Relaxed structures: P63/mmc WS2(0001) on Pmc21 AlInN2(010) [wurtzite (10-10)]

2 cells of WS2(0001) on 1 of AlInN2(010), with [11-20] along [100]; the film is strained by +3.8% and −2.1% in the plane and +0.2% along its normal. The learned potential PET-MAD placed the film on the substrate, for up to three pairs of terminations. DFT then relaxed up to 6 Å on each side of the interface, with the rest of the substrate held and the rest of the film rigid, and the same atoms of each slab alone.

The interface (8 Al, 8 In, 16 N, 16 S and 8 W atoms), relaxed in r2SCAN+rVV10:
56
Lattice="3.288 0 0 0 5.3682 0 0 0 60.48" pbc="T T F"
N 3.288 3.134 7.676
In 3.286 5.17 7.834
Al 1.645 2.661 8.459
N 1.642 0.783 8.698
N 1.643 3.475 10.224
Al 1.644 5.346 10.439
N 3.287 0.509 11.254
In 3.287 2.694 11.318
In 0 5.364 13.349
N 0 3.183 13.429
Al 1.644 2.673 14.292
N 1.644 0.796 14.445
N 1.644 3.481 15.988
Al 1.644 5.357 16.141
N 0 0.499 17.004
In 0 2.68 17.084
In 0 5.364 19.111
N 0 3.183 19.191
Al 1.644 2.673 20.054
N 1.644 0.796 20.207
N 1.644 3.481 21.751
Al 1.644 5.357 21.903
N 0 0.499 22.767
In 0 2.68 22.846
In 0.003 0.006 24.883
N 0.003 3.19 24.949
Al 1.647 2.665 25.784
N 1.647 0.794 25.965
N 1.647 3.479 27.51
Al 1.647 5.362 27.719
In 0.003 2.549 28.439
N 0.003 0.477 28.498
S 1.654 0.6 31.168
S 0.01 3.263 31.175
W 0.01 1.449 32.74
W 1.655 4.165 32.717
S 1.655 0.583 34.296
S 0.011 3.282 34.267
S 1.657 2.471 37.445
S 0.013 5.155 37.445
W 0.014 1.594 39
W 1.658 4.278 39
S 1.656 2.473 40.556
S 0.012 5.157 40.556
S 0.008 1.588 43.67
S 1.652 4.272 43.67
W 1.652 2.465 45.224
W 0.008 5.149 45.224
S 0.009 1.586 46.778
S 1.653 4.27 46.778
S 1.656 2.46 49.838
S 0.012 5.144 49.838
W 0.012 1.582 51.393
W 1.656 4.266 51.393
S 1.656 2.462 52.948
S 0.012 5.146 52.948

The strained slab of P63/mmc WS2(0001) alone (16 S and 8 W atoms), relaxed in r2SCAN+rVV10:
24
Lattice="3.288 0 0 0 5.3682 0 0 0 35.84" pbc="T T F"
S 1.661 0.557 7.054
S 0.017 3.241 7.054
W 0.017 1.432 8.607
W 1.661 4.116 8.607
S 1.661 0.557 10.158
S 0.017 3.241 10.158
S 1.663 2.421 13.215
S 0.019 5.105 13.215
W 0.019 1.544 14.77
W 1.663 4.228 14.77
S 1.661 2.422 16.326
S 0.018 5.106 16.326
S 0.013 1.537 19.44
S 1.657 4.221 19.44
W 1.657 2.415 20.994
W 0.013 5.099 20.994
S 0.014 1.536 22.548
S 1.658 4.22 22.548
S 1.661 2.409 25.608
S 0.018 5.093 25.608
W 0.017 1.532 27.163
W 1.661 4.216 27.163
S 1.661 2.412 28.719
S 0.017 5.096 28.719
